Relaxed surfaces of Ca6GeO8 (Fm-3m)

Miller indices refer to the conventional cell with roughly a = 9.5 Å. A slab's termination, or an adsorbate's site, needn't be the most stable one. Unless it was free, the lattice is the bulk crystal's, which may come from another functional.

A (211) slab (36 Ca, 6 Ge and 48 O atoms), relaxed in r2SCAN:
90
Lattice="6.6466 0 0 0 16.2807 0 0 0 26.5322" pbc="T T F"
Ca 4.962 10.781 7.716
O 1.744 15.063 7.664
Ca 5.355 3.505 7.76
O 4.651 15.559 7.869
O 6.475 5.442 8.137
Ca 0.015 0.153 8.402
O 3.487 12.045 8.519
Ge 3.063 15.828 8.532
O 3.504 4.28 8.608
Ca 0.017 7.931 8.692
O 6.533 11.801 8.819
Ca 1.654 13.261 9.049
O 2.276 1.01 9.165
O 4.867 9.133 9.172
O 5.471 1.891 9.288
Ca 4.963 13.548 9.337
Ca 1.641 5.219 9.499
Ca 4.843 5.635 9.714
O 1.195 9.565 9.711
O 3.252 14.911 10.12
Ca 3.499 2.703 10.226
Ca 3.242 10.652 10.255
O 6.635 14.948 10.261
Ge 0.118 10.888 10.472
O 6.634 6.833 10.608
O 3.188 6.607 10.85
O 5.267 11.852 11.12
O 1.447 11.96 11.147
Ca 5.067 0.122 11.188
Ca 1.682 16.244 11.281
Ca 4.917 8.158 11.437
O 1.918 4.291 11.575
O 4.694 4.372 11.608
Ca 1.604 8.091 11.554
O 6.576 9.731 12.025
O 3.355 1.359 12.204
Ca 0.026 13.601 12.164
Ge 3.287 5.418 12.422
O 3.285 9.488 12.377
Ca 0.008 5.438 12.451
O 0.016 1.144 12.553
Ca 1.682 2.696 13.246
O 4.692 6.597 13.204
Ca 4.947 10.869 13.236
O 5.247 15.178 13.23
Ca 5.005 2.731 13.286
O 1.924 6.53 13.302
Ca 1.623 10.839 13.296
O 1.369 15.11 13.328
O 3.339 4.283 13.979
Ge 6.61 0.009 14.11
Ca 3.332 16.27 14.081
O 6.608 12.219 14.155
O 0.032 4.067 14.328
Ca 3.349 8.106 14.369
O 3.253 11.977 14.508
O 1.371 1.055 14.924
O 5.242 1.136 14.957
Ca 4.927 13.617 14.978
Ca 1.594 13.55 15.096
Ca 1.744 5.305 15.345
Ca 5.005 5.463 15.251
O 4.771 9.747 15.385
O 1.944 9.856 15.412
O 6.511 15.101 15.682
O 3.311 14.875 15.925
Ge 3.442 10.819 16.06
Ca 0.176 2.724 16.307
O 3.311 6.759 16.272
Ca 6.566 11.055 16.277
O 6.575 6.796 16.412
O 4.519 12.143 16.822
Ca 1.52 16.073 16.818
Ca 4.964 0.207 17.033
O 2.148 3.536 17.244
Ca 1.64 8.16 17.195
O 5.599 4.417 17.367
O 1.544 12.575 17.361
Ca 4.978 8.447 17.483
O 3.21 9.907 17.713
Ca 3.34 13.776 17.841
O 0.181 1.147 17.925
Ge 6.387 5.88 18
O 0.164 9.663 18.013
Ca 3.338 5.274 18.13
O 3.152 16.265 18.396
O 1.327 6.149 18.663
Ca 2.032 1.921 18.772
Ca 1.638 10.927 18.817
O 5.068 6.645 18.868
